Relaxed point defects in ScPt2Al (Fm-3m)

Each is one defect in a periodic cell, named by the atoms that it adds and removes. Nearby atoms may have rearranged, and its site needn't be the most stable one. Unless it was free, the lattice is the bulk crystal's, which may come from another functional.

One Sc vacancy (Al16Pt32Sc15), relaxed in r2SCAN:
63
Lattice="-6.3508 6.3508 -6.3508 6.3508 6.3508 -6.3508 6.3508 -6.3508 -6.3508" pbc="T T T"
Pt 4.729 4.729 -14.271
Sc 3.109 3.109 -12.702
Al 6.351 3.175 -12.702
Al 3.175 6.351 -12.702
Pt 1.429 1.429 -11.273
Pt 4.782 1.622 -11.08
Pt 7.92 1.622 -11.08
Pt 4.729 4.729 -11.133
Pt 1.622 4.782 -11.08
Pt 1.622 7.92 -11.08
Sc 3.109 0 -9.593
Sc 9.593 0 -9.593
Sc 0 3.109 -9.593
Sc 0 9.593 -9.593
Al 0 0 -9.472
Al 6.351 0 -9.526
Al 3.175 3.175 -9.526
Sc 6.351 3.242 -9.46
Al 0 6.351 -9.526
Sc 3.242 6.351 -9.46
Pt 4.729 -1.569 -7.973
Pt 7.973 -1.569 -7.973
Pt 4.729 1.569 -7.973
Pt 7.973 1.569 -7.973
Pt -1.569 4.729 -7.973
Pt 1.569 4.729 -7.973
Pt -1.569 7.973 -7.973
Pt 1.569 7.973 -7.973
Pt 1.622 -1.622 -7.92
Pt -1.622 1.622 -7.92
Pt 1.622 1.622 -7.92
Pt 4.922 4.922 -7.78
Sc 3.242 -3.242 -6.351
Al 6.351 -3.121 -6.351
Sc 0 0 -6.351
Al 3.175 0 -6.351
Sc 6.351 0 -6.351
Al 6.351 3.121 -6.351
Sc -3.242 3.242 -6.351
Al 0 3.175 -6.351
Sc 3.242 3.242 -6.351
Al -3.121 6.351 -6.351
Sc 0 6.351 -6.351
Al 3.121 6.351 -6.351
Pt 4.922 -4.922 -4.922
Pt -4.922 4.922 -4.922
Pt 4.922 4.922 -4.922
Pt 1.622 -1.622 -4.782
Pt -1.622 1.622 -4.782
Pt 1.622 1.622 -4.782
Pt 4.729 -1.569 -4.729
Pt 4.729 1.569 -4.729
Pt -1.569 4.729 -4.729
Pt 1.569 4.729 -4.729
Al 3.175 -3.175 -3.175
Al 0 0 -3.23
Al -3.175 3.175 -3.175
Al 3.175 3.175 -3.175
Sc 3.109 0 -3.109
Sc 0 3.109 -3.109
Pt 1.429 -1.429 -1.429
Pt -1.429 1.429 -1.429
Pt 1.429 1.429 -1.429

One Pt vacancy (Al16Pt31Sc16), relaxed in r2SCAN:
63
Lattice="-6.3508 6.3508 -6.3508 6.3508 6.3508 -6.3508 6.3508 -6.3508 -6.3508" pbc="T T T"
Pt 4.838 4.838 -17.49
Sc 6.315 3.166 -15.841
Al 6.247 6.247 -15.774
Sc 3.166 6.315 -15.841
Pt 4.689 1.613 -14.215
Pt 1.613 4.689 -14.215
Pt 4.622 4.622 -14.148
Al 9.518 0.009 -12.693
Al 6.359 3.166 -12.693
Sc 6.315 6.315 -12.692
Al 3.166 6.359 -12.693
Al 0.009 9.518 -12.693
Sc 0.161 0.161 -12.541
Sc 3.014 3.014 -12.541
Pt 4.689 -1.513 -11.089
Pt 4.837 1.588 -11.114
Pt 7.939 1.588 -11.114
Pt 11.04 1.588 -11.114
Pt -1.513 4.689 -11.089
Pt 4.689 4.689 -11.139
Pt 1.588 4.837 -11.114
Pt 1.588 7.939 -11.114
Pt 1.588 11.04 -11.114
Sc 3.014 0.161 -9.687
Sc 0.161 3.014 -9.687
Sc 6.315 -3.139 -9.536
Al 6.359 0.009 -9.535
Sc 6.36 3.212 -9.49
Al 9.518 3.166 -9.535
Sc -3.139 6.315 -9.536
Al 0.009 6.359 -9.535
Sc 3.212 6.36 -9.49
Al 3.166 9.518 -9.535
Al 3.279 3.279 -9.423
Pt 4.622 -1.447 -8.08
Pt -1.447 4.622 -8.08
Pt 1.613 -1.513 -8.013
Pt -1.513 1.613 -8.013
Pt 4.689 1.563 -8.013
Pt 1.563 4.689 -8.013
Pt 4.838 -4.788 -7.864
Pt 1.588 1.588 -7.865
Pt 7.939 1.588 -7.939
Pt -4.788 4.838 -7.864
Pt 1.588 7.939 -7.939
Pt 4.904 4.904 -7.798
Al 6.247 -3.072 -6.454
Al -3.072 6.247 -6.454
Sc 3.166 -3.139 -6.387
Sc 6.315 0.01 -6.387
Sc -3.139 3.166 -6.387
Sc 0.01 6.315 -6.387
Al 3.166 0.009 -6.342
Al 0.009 3.166 -6.342
Sc 3.212 3.212 -6.341
Pt 1.588 -1.588 -4.763
Pt -1.588 1.588 -4.763
Pt 1.588 1.588 -4.763
Pt 4.763 1.588 -4.763
Pt 1.588 4.763 -4.763
Al 0.009 0.009 -3.184
Al 3.166 3.166 -3.184
Pt 1.588 1.588 -1.661

One Al vacancy (Al15Pt32Sc16), relaxed in r2SCAN:
63
Lattice="-6.3508 6.3508 -6.3508 6.3508 6.3508 -6.3508 6.3508 -6.3508 -6.3508" pbc="T T T"
Al 6.339 6.339 -15.877
Pt 1.611 1.611 -14.289
Pt 4.74 1.611 -14.289
Pt 1.611 4.74 -14.289
Pt 4.74 4.74 -14.289
Al 9.526 0.012 -12.69
Al 6.363 3.175 -12.714
Al 3.175 6.363 -12.714
Al 0.012 9.526 -12.69
Sc 3.175 3.175 -12.584
Pt 1.511 1.511 -11.191
Pt 4.84 1.511 -11.191
Pt 1.511 4.84 -11.191
Pt 4.84 4.84 -11.191
Pt 1.611 -1.588 -11.091
Pt 4.74 -1.588 -11.091
Pt -1.588 1.611 -11.091
Pt 7.938 1.611 -11.091
Pt -1.588 4.74 -11.091
Pt 7.938 4.74 -11.091
Pt 1.611 7.938 -11.091
Pt 4.74 7.938 -11.091
Al 6.363 -0.012 -9.526
Sc 9.526 0 -9.526
Sc 3.175 0.118 -9.526
Sc 0.118 3.175 -9.526
Sc 6.233 3.175 -9.526
Sc 3.175 6.233 -9.526
Al -0.012 6.363 -9.526
Sc 0 9.526 -9.526
Pt 1.611 -1.588 -7.962
Pt 4.74 -1.588 -7.962
Pt -1.588 1.611 -7.962
Pt 7.938 1.611 -7.962
Pt -1.588 4.74 -7.962
Pt 7.938 4.74 -7.962
Pt 1.611 7.938 -7.962
Pt 4.74 7.938 -7.962
Pt 1.511 1.511 -7.862
Pt 4.84 1.511 -7.862
Pt 1.511 4.84 -7.862
Pt 4.84 4.84 -7.862
Sc 3.175 3.175 -6.469
Sc 3.175 -3.175 -6.351
Al 6.339 -3.175 -6.363
Sc 0 0 -6.351
Sc 6.351 0 -6.351
Sc -3.175 3.175 -6.351
Al -3.175 6.339 -6.363
Sc 0 6.351 -6.351
Al 3.175 -0.012 -6.339
Al -0.012 3.175 -6.339
Pt 1.611 1.611 -4.763
Pt 4.74 1.611 -4.763
Pt 1.611 4.74 -4.763
Pt 4.74 4.74 -4.763
Al 3.175 -3.175 -3.175
Al 0.012 0.012 -3.175
Sc 3.175 0 -3.175
Al -3.175 3.175 -3.175
Sc 0 3.175 -3.175
Al 3.175 3.175 -3.175
Sc 0 0 0
